Relaxed structures from a DFT study of these cases:
- Co (P63/mmc)
- pseudomorphic Co on Cu(111)

They can include metastable forms and reference structures, such as a clean host or a free molecule. Learned potentials proposed many of the starting structures, and made any amorphous part.

A clean slab (Cu8), relaxed in r2SCAN+rVV10 with the first 2 atoms held:
8
Lattice="2.5177 0 0 1.2589 2.1804 0 0 0 36.4" pbc="T T F"
Cu 1.259 0.727 2
Cu 2.518 1.454 4.056
Cu 0 0 6.108
Cu 1.259 0.727 8.168
Cu 2.518 1.454 10.223
Cu 0 0 12.283
Cu 1.259 0.727 14.336
Cu 2.518 1.454 16.378

Whole layers (CoCu8, net moment 1.8 μB), relaxed in r2SCAN+rVV10 with the first 2 atoms held:
9
Lattice="2.5177 0 0 1.2589 2.1804 0 0 0 36.4" pbc="T T F"
Cu 1.259 0.727 2
Cu 2.518 1.454 4.056
Cu 1.258 2.179 6.106
Cu 1.258 0.725 8.165
Cu 2.516 1.45 10.22
Cu 3.774 2.176 12.278
Cu 1.255 0.722 14.335
Cu 2.513 1.447 16.398
Co 3.771 2.173 18.461

Whole layers (CoCu8, net moment 1.8 μB), relaxed in r2SCAN+rVV10 with the first 2 atoms held:
9
Lattice="2.5177 0 0 1.2589 2.1804 0 0 0 36.4" pbc="T T F"
Cu 1.259 0.727 2
Cu 2.518 1.454 4.056
Cu 0 0 6.107
Cu 1.259 0.727 8.166
Cu 2.517 1.454 10.222
Cu 2.517 0 12.28
Cu 1.258 0.727 14.338
Cu 2.517 1.454 16.405
Co 1.259 0.728 18.472

A clean slab (Cu8), relaxed in PBEsol with the first 2 atoms held:
8
Lattice="2.52 0 0 1.26 2.1824 0 0 0 36.4328" pbc="T T F"
Cu 1.26 0.728 2.002
Cu 2.52 1.455 4.059
Cu 0 0 6.112
Cu 1.26 0.728 8.173
Cu 2.52 1.455 10.23
Cu 0 0 12.292
Cu 1.26 0.728 14.345
Cu 2.52 1.455 16.386

Whole layers (CoCu8, net moment 1.7 μB), relaxed in PBEsol with the first 2 atoms held:
9
Lattice="2.52 0 0 1.26 2.1824 0 0 0 36.4328" pbc="T T F"
Cu 1.26 0.728 2.002
Cu 2.52 1.455 4.059
Cu 0.001 0.002 6.111
Cu 1.263 0.731 8.173
Cu 2.524 1.46 10.231
Cu 0.005 0.007 12.292
Cu 1.266 0.736 14.351
Cu 2.527 1.465 16.415
Co 0.008 0.01 18.437

A clean slab (Cu8), relaxed in rev-vdW-DF2 with the first 2 atoms held:
8
Lattice="2.5511 0 0 1.2755 2.2093 0 0 0 36.8827" pbc="T T F"
Cu 1.276 0.736 2.027
Cu 2.551 1.473 4.109
Cu 0 0 6.187
Cu 1.276 0.736 8.274
Cu 2.551 1.473 10.355
Cu 0 0 12.442
Cu 1.276 0.736 14.52
Cu 2.551 1.473 16.593

Whole layers (CoCu8, net moment 1.7 μB), relaxed in rev-vdW-DF2 with the first 2 atoms held:
9
Lattice="2.5511 0 0 1.2755 2.2093 0 0 0 36.8827" pbc="T T F"
Cu 1.276 0.736 2.027
Cu 2.551 1.473 4.109
Cu 1.275 2.209 6.186
Cu 1.275 0.736 8.273
Cu 2.55 1.472 10.356
Cu 3.825 2.208 12.442
Cu 1.274 0.735 14.527
Cu 2.549 1.471 16.614
Co 3.825 2.207 18.661

A clean slab (Cu8), relaxed in RPBE with the first 2 atoms held:
8
Lattice="2.5973 0 0 1.2986 2.2493 0 0 0 37.5502" pbc="T T F"
Cu 1.299 0.75 2.063
Cu 2.597 1.5 4.184
Cu 0 0 6.301
Cu 1.299 0.75 8.426
Cu 2.597 1.5 10.546
Cu 0 0 12.671
Cu 1.299 0.75 14.789
Cu 2.597 1.5 16.896

Whole layers (CoCu8, net moment 1.7 μB), relaxed in RPBE with the first 2 atoms held:
9
Lattice="2.5973 0 0 1.2986 2.2493 0 0 0 37.5502" pbc="T T F"
Cu 1.299 0.75 2.063
Cu 2.597 1.5 4.184
Cu 0.001 0.001 6.298
Cu 1.3 0.752 8.423
Cu 2.6 1.503 10.543
Cu 0.003 0.004 12.668
Cu 1.302 0.755 14.79
Cu 2.601 1.505 16.918
Co 0.004 0.005 19.002

Whole layers (Co2Cu8, net moment 3.6 μB), relaxed in r2SCAN+rVV10 with the first 2 atoms held:
10
Lattice="2.5177 0 0 1.2589 2.1804 0 0 0 36.4" pbc="T T F"
Cu 1.259 0.727 2
Cu 2.518 1.454 4.056
Cu 0 0.001 6.108
Cu 1.26 0.729 8.166
Cu 2.519 1.457 10.222
Cu 2.52 0.004 12.28
Cu 1.262 0.733 14.34
Cu 2.521 1.46 16.399
Co 2.521 0.007 18.483
Co 1.262 0.734 20.371

Whole layers (Co2Cu8, net moment 3.6 μB), relaxed in r2SCAN+rVV10 with the first 2 atoms held:
10
Lattice="2.5177 0 0 1.2589 2.1804 0 0 0 36.4" pbc="T T F"
Cu 1.259 0.727 2
Cu 2.518 1.454 4.056
Cu 0 0 6.108
Cu 1.26 0.728 8.166
Cu 2.519 1.455 10.223
Cu 0.002 0.002 12.281
Cu 1.261 0.729 14.342
Cu 2.521 1.457 16.403
Co 0.003 0.003 18.482
Co 2.52 1.456 20.365

Whole layers (Co2Cu8, net moment 3.3 μB), relaxed in PBEsol with the first 2 atoms held:
10
Lattice="2.52 0 0 1.26 2.1824 0 0 0 36.4328" pbc="T T F"
Cu 1.26 0.728 2.002
Cu 2.52 1.455 4.059
Cu 0 0 6.111
Cu 1.26 0.727 8.171
Cu 2.52 1.455 10.228
Cu 1.26 2.182 12.289
Cu 1.26 0.727 14.349
Cu 2.519 1.454 16.412
Co 1.26 2.182 18.473
Co 2.52 1.455 20.343

Whole layers (Co2Cu8, net moment 3.3 μB), relaxed in rev-vdW-DF2 with the first 2 atoms held:
10
Lattice="2.5511 0 0 1.2755 2.2093 0 0 0 36.8827" pbc="T T F"
Cu 1.276 0.736 2.026
Cu 2.551 1.473 4.109
Cu 3.826 2.208 6.187
Cu 1.273 0.734 8.272
Cu 2.548 1.469 10.355
Cu 3.822 2.204 12.44
Cu 1.27 0.731 14.526
Cu 2.545 1.466 16.615
Co 3.821 2.203 18.698
Co 2.546 1.467 20.579

Whole layers (Co2Cu8, net moment 3.4 μB), relaxed in RPBE with the first 2 atoms held:
10
Lattice="2.5973 0 0 1.2986 2.2493 0 0 0 37.5502" pbc="T T F"
Cu 1.299 0.75 2.063
Cu 2.597 1.5 4.184
Cu 0 0 6.298
Cu 1.298 0.749 8.419
Cu 2.596 1.499 10.539
Cu 3.895 2.248 12.661
Cu 1.297 0.748 14.784
Cu 2.596 1.498 16.91
Co 3.895 2.248 19.033
Co 2.596 1.498 20.936

Whole layers (Co3Cu8, net moment 5.5 μB), relaxed in r2SCAN+rVV10 with the first 2 atoms held:
11
Lattice="2.5177 0 0 1.2589 2.1804 0 0 0 36.4" pbc="T T F"
Cu 1.259 0.727 2
Cu 2.518 1.454 4.056
Cu 0 0 6.108
Cu 1.259 0.727 8.168
Cu 2.518 1.454 10.225
Cu 0.001 0.001 12.285
Cu 1.259 0.728 14.345
Cu 2.518 1.455 16.407
Co 2.517 0.001 18.48
Co 2.515 1.454 20.439
Co 2.517 0.001 22.361

Whole layers (Co3Cu8, net moment 5.6 μB), relaxed in r2SCAN+rVV10 with the first 2 atoms held:
11
Lattice="2.5177 0 0 1.2589 2.1804 0 0 0 36.4" pbc="T T F"
Cu 1.259 0.727 2
Cu 2.518 1.454 4.056
Cu 0 0 6.107
Cu 1.259 0.727 8.166
Cu 2.518 1.453 10.222
Cu 1.259 2.18 12.281
Cu 1.259 0.726 14.34
Cu 2.518 1.453 16.401
Co 1.259 2.18 18.475
Co 2.518 1.453 20.486
Co 1.259 0.726 22.417

Whole layers (Co3Cu8, net moment 5 μB), relaxed in PBEsol with the first 2 atoms held:
11
Lattice="2.52 0 0 1.26 2.1824 0 0 0 36.4328" pbc="T T F"
Cu 1.26 0.728 2.002
Cu 2.52 1.455 4.059
Cu 0 0 6.112
Cu 1.26 0.728 8.173
Cu 2.52 1.455 10.231
Cu 0 0 12.292
Cu 1.26 0.728 14.352
Cu 2.52 1.455 16.415
Co 0 0 18.464
Co 2.52 1.455 20.416
Co 1.26 0.728 22.334

Whole layers (Co3Cu8, net moment 5 μB), relaxed in rev-vdW-DF2 with the first 2 atoms held:
11
Lattice="2.5511 0 0 1.2755 2.2093 0 0 0 36.8827" pbc="T T F"
Cu 1.276 0.736 2.026
Cu 2.551 1.473 4.109
Cu 0 0 6.187
Cu 1.276 0.736 8.274
Cu 2.551 1.473 10.357
Cu 0 0 12.444
Cu 1.276 0.736 14.531
Cu 2.551 1.473 16.619
Co 0 0 18.69
Co 2.551 1.473 20.653
Co 1.276 0.736 22.585

Whole layers (Co3Cu8, net moment 5.2 μB), relaxed in RPBE with the first 2 atoms held:
11
Lattice="2.5973 0 0 1.2986 2.2493 0 0 0 37.5502" pbc="T T F"
Cu 1.299 0.75 2.063
Cu 2.597 1.5 4.184
Cu 0 0 6.299
Cu 1.299 0.75 8.424
Cu 2.598 1.5 10.545
Cu 0 0 12.67
Cu 1.299 0.75 14.796
Cu 2.598 1.5 16.924
Co 0 0 19.036
Co 2.598 1.5 21.036
Co 1.299 0.75 22.99

Whole layers (CoCu8, net moment 1.9 μB), relaxed in r2SCAN+rVV10 with the first 2 atoms held:
9
Lattice="2.5177 0 0 1.2589 2.1804 0 0 0 36.4" pbc="T T F"
Cu 1.259 0.727 2
Cu 2.518 1.454 4.056
Cu 0 0 6.106
Cu 1.259 0.727 8.165
Cu 2.518 1.454 10.22
Cu 0 0 12.28
Cu 1.259 0.727 14.341
Co 2.518 1.453 16.416
Cu 0 0 18.464

Whole layers (CoCu8, net moment 1.9 μB), relaxed in r2SCAN+rVV10 with the first 2 atoms held:
9
Lattice="2.5177 0 0 1.2589 2.1804 0 0 0 36.4" pbc="T T F"
Cu 1.259 0.727 2
Cu 2.518 1.454 4.056
Cu 1.26 2.18 6.105
Cu 1.261 0.726 8.163
Cu 2.521 1.452 10.217
Cu 1.263 2.178 12.276
Cu 1.264 0.724 14.337
Co 2.526 1.451 16.417
Cu 1.266 0.726 18.472

Whole layers (CoCu8, net moment 1.6 μB), relaxed in PBEsol with the first 2 atoms held:
9
Lattice="2.52 0 0 1.26 2.1824 0 0 0 36.4328" pbc="T T F"
Cu 1.26 0.728 2.002
Cu 2.52 1.455 4.059
Cu 0 0 6.112
Cu 1.26 0.728 8.174
Cu 2.52 1.455 10.232
Cu 0 0 12.296
Cu 1.26 0.728 14.355
Co 2.52 1.455 16.391
Cu 0 0 18.406

Whole layers (CoCu8, net moment 1.6 μB), relaxed in rev-vdW-DF2 with the first 2 atoms held:
9
Lattice="2.5511 0 0 1.2755 2.2093 0 0 0 36.8827" pbc="T T F"
Cu 1.276 0.736 2.027
Cu 2.551 1.473 4.109
Cu 0 0 6.188
Cu 1.276 0.736 8.276
Cu 2.551 1.473 10.36
Cu 0 0 12.45
Cu 1.276 0.736 14.535
Co 2.551 1.473 16.594
Cu 0 0 18.637

Whole layers (CoCu8, net moment 1.7 μB), relaxed in RPBE with the first 2 atoms held:
9
Lattice="2.5973 0 0 1.2986 2.2493 0 0 0 37.5502" pbc="T T F"
Cu 1.299 0.75 2.063
Cu 2.597 1.5 4.184
Cu 0 0 6.298
Cu 1.299 0.75 8.422
Cu 2.597 1.5 10.543
Cu 0 0 12.67
Cu 1.299 0.75 14.793
Co 2.597 1.5 16.892
Cu 0 0 18.968
